Relaxed structures: CsSrSbBr6

Films of CsSrSbBr6 with (11-20) faces were cut to different thicknesses. Each has the bulk's composition, and bare surfaces. Indices refer to the conventional cell of the ordered crystal (P312). The in-plane lattice was held at the bulk's, and all atoms relaxed.

CsSrSbBr6 (P312), relaxed in PBEsol (VASP):
{"group": "P312", "cell": {"a": 7.58, "c": 7.786}, "sites": [["Br", "6l", 0.3816, 0.0218, 0.7121], ["Cs", "1a", 0, 0, 0], ["Sb", "1f", "2/3", "1/3", 0.5], ["Sr", "1d", "1/3", "2/3", 0.5]]}

CsSrSbBr6 (P312), relaxed in HSE06 (VASP):
{"group": "P312", "cell": {"a": 7.681, "c": 7.964}, "sites": [["Br", "6l", 0.3834, 0.0241, 0.7067], ["Cs", "1a", 0, 0, 0], ["Sb", "1f", "2/3", "1/3", 0.5], ["Sr", "1d", "1/3", "2/3", 0.5]]}

The (11-20) surface of CsSrSbBr6 (P312), 3.8 Å film, relaxed in r2SCAN (VASP):
9
Lattice="7.8964 0 0 0 13.2499 0 0 0 16.0514" pbc="T T F"
Br 3.111 13.099 6.187
Br 5.894 3.85 6.772
Br 5.879 9.601 7.243
Sr 3.948 2.183 8.026
Cs 0 6.384 8.026
Sb 3.948 11.208 8.026
Br 2.018 9.601 8.808
Br 2.002 3.85 9.28
Br 4.786 13.099 9.864

The (11-20) surface of CsSrSbBr6 (P312), 3.8 Å film, relaxed in PBEsol (VASP):
9
Lattice="7.7858 0 0 0 13.1281 0 0 0 16.0514" pbc="T T F"
Br 3.082 12.984 6.196
Br 5.811 3.829 6.787
Br 5.84 9.509 7.269
Sr 3.893 2.16 8.026
Cs 0 6.302 8.026
Sb 3.893 11.1 8.026
Br 1.946 9.509 8.783
Br 1.975 3.829 9.265
Br 4.703 12.984 9.855

The (11-20) surface of CsSrSbBr6 (P312), 3.8 Å film, relaxed in HSE06 (VASP):
9
Lattice="7.9584 0 0 0 13.3062 0 0 0 16.0514" pbc="T T F"
Br 3.123 13.163 6.204
Br 5.916 3.87 6.777
Br 5.87 9.65 7.227
Sr 3.979 2.193 8.026
Cs 0 6.354 8.026
Sb 3.979 11.27 8.026
Br 2.089 9.65 8.824
Br 2.043 3.87 9.275
Br 4.836 13.163 9.848

The (11-20) surface of CsSrSbBr6 (P312), 11.4 Å film, relaxed in r2SCAN (VASP):
27
Lattice="7.8964 0 0 0 13.2499 0 0 0 23.6306" pbc="T T F"
Br 5.052 12.434 6.596
Br 6.77 3.098 6.979
Sb 3.305 11.209 8.231
Br 1.843 0.312 8.319
Sr 4.645 1.769 8.367
Cs 7.768 5.935 8.714
Br 4.86 8.92 8.793
Br 3.283 4.428 9.066
Br 4.648 12.261 10.192
Br 1.548 10.092 10.271
Br 5.885 2.567 11.117
Br 5.878 6.533 11.715
Sb 3.948 4.487 11.815
Sr 3.948 8.965 11.815
Cs 0 12.931 11.815
Br 2.018 6.533 11.916
Br 2.012 2.567 12.514
Br 6.348 10.092 13.36
Br 3.248 12.261 13.439
Br 4.613 4.428 14.565
Br 3.036 8.92 14.838
Cs 0.129 5.935 14.917
Br 6.054 0.312 15.312
Sr 3.251 1.769 15.264
Sb 4.592 11.209 15.399
Br 1.126 3.098 16.651
Br 2.845 12.434 17.034

The (11-20) surface of CsSrSbBr6 (P312), 11.4 Å film, relaxed in PBEsol (VASP):
27
Lattice="7.7858 0 0 0 13.1281 0 0 0 23.6306" pbc="T T F"
Br 4.918 12.332 6.618
Br 6.575 3.008 6.905
Sb 3.206 11.115 8.287
Br 1.741 0.337 8.364
Sr 4.519 1.729 8.384
Cs 7.587 5.605 8.809
Br 4.764 8.868 8.836
Br 3.232 4.407 9.083
Br 4.57 12.205 10.219
Br 1.497 10.044 10.337
Br 5.846 2.598 11.046
Br 5.8 6.51 11.725
Sb 3.893 4.478 11.815
Sr 3.893 8.934 11.815
Cs 0 12.866 11.815
Br 1.985 6.51 11.905
Br 1.94 2.598 12.585
Br 6.289 10.044 13.294
Br 3.216 12.205 13.411
Br 4.554 4.407 14.548
Cs 0.199 5.605 14.822
Br 3.021 8.868 14.795
Sr 3.266 1.729 15.246
Br 6.045 0.337 15.266
Sb 4.58 11.115 15.344
Br 1.211 3.008 16.726
Br 2.868 12.332 17.013

The (11-20) surface of CsSrSbBr6 (P312), 11.4 Å film, relaxed in HSE06 (VASP):
27
Lattice="7.9584 0 0 0 13.3062 0 0 0 23.6306" pbc="T T F"
Br 5.205 12.448 6.589
Br 6.516 3.327 6.684
Br 1.911 0.257 8.095
Sr 4.647 1.799 8.215
Sb 3.443 11.267 8.209
Cs 7.765 5.878 8.624
Br 5.066 9.077 8.869
Br 3.143 4.317 9.127
Br 4.637 12.46 10.151
Br 1.677 10.152 10.252
Br 5.953 2.581 10.942
Br 5.873 6.453 11.639
Sb 3.979 4.408 11.815
Sr 3.979 8.899 11.815
Cs 0 12.945 11.815
Br 2.085 6.453 11.992
Br 2.006 2.581 12.689
Br 6.281 10.152 13.378
Br 3.321 12.46 13.479
Br 4.816 4.317 14.504
Br 2.892 9.077 14.762
Cs 0.193 5.878 15.007
Sr 3.312 1.799 15.416
Sb 4.515 11.267 15.421
Br 6.048 0.257 15.536
Br 1.442 3.327 16.947
Br 2.754 12.448 17.042

The (11-20) surface of CsSrSbBr6 (P312), 15.2 Å film, relaxed in r2SCAN (VASP):
36
Lattice="7.8964 0 0 0 13.2499 0 0 0 27.4203" pbc="T T F"
Br 4.361 10.488 6.808
Br 5.915 4.23 7.257
Br 2.434 0.149 8.6
Cs 7.874 6.787 8.584
Br 6.356 13.201 8.718
Sr 4.547 2.366 8.926
Sb 4.26 11.383 9.155
Br 1.946 3.854 9.673
Br 2.22 9.527 9.93
Br 6.148 9.51 10.178
Br 5.051 5.952 11.054
Cs 0.241 12.28 11.79
Br 4.85 2.218 12.036
Sb 2.976 4.429 12.155
Sr 4.019 8.559 12.262
Br 1.404 6.691 12.364
Br 3.855 11.672 12.665
Br 1.276 2.576 13.435
Br 6.621 9.201 13.986
Br 4.041 5.047 14.756
Br 6.492 0.066 15.057
Sr 3.877 1.934 15.159
Sb 4.92 11.054 15.265
Br 3.046 8.843 15.384
Cs 7.656 5.655 15.631
Br 2.845 12.577 16.366
Br 1.749 2.885 17.242
Br 5.676 2.902 17.491
Br 5.95 10.479 17.747
Sb 3.636 4.758 18.265
Sr 3.35 8.991 18.494
Br 1.54 6.576 18.703
Cs 0.022 0.162 18.836
Br 5.462 6.774 18.82
Br 1.981 10.855 20.163
Br 3.536 3.863 20.613

The (11-20) surface of CsSrSbBr6 (P312), 15.2 Å film, relaxed in PBEsol (VASP):
36
Lattice="7.7858 0 0 0 13.1281 0 0 0 27.4203" pbc="T T F"
Br 4.269 10.414 6.875
Br 5.876 4.185 7.377
Cs 7.772 6.703 8.68
Br 2.386 0.18 8.751
Br 6.29 13.077 8.857
Sr 4.505 2.343 9.03
Sb 4.19 11.27 9.249
Br 1.934 3.833 9.721
Br 2.162 9.427 10.003
Br 6.076 9.394 10.22
Br 5.031 5.896 11.147
Cs 0.253 12.099 11.838
Br 4.796 2.226 12.106
Sb 2.931 4.401 12.207
Sr 3.973 8.477 12.282
Br 1.372 6.667 12.4
Br 3.85 11.572 12.602
Br 1.234 2.553 13.443
Br 6.552 9.117 13.977
Br 3.936 5.008 14.818
Br 6.414 0.103 15.02
Sr 3.813 1.913 15.138
Sb 4.855 10.965 15.214
Br 2.99 8.79 15.315
Cs 7.532 5.535 15.582
Br 2.754 12.46 16.274
Br 1.71 2.83 17.2
Br 5.624 2.863 17.417
Br 5.852 10.397 17.7
Sb 3.596 4.706 18.172
Sr 3.28 8.907 18.39
Br 1.496 6.512 18.563
Cs 0.013 0.139 18.74
Br 5.4 6.744 18.67
Br 1.91 10.749 20.043
Br 3.517 3.85 20.545
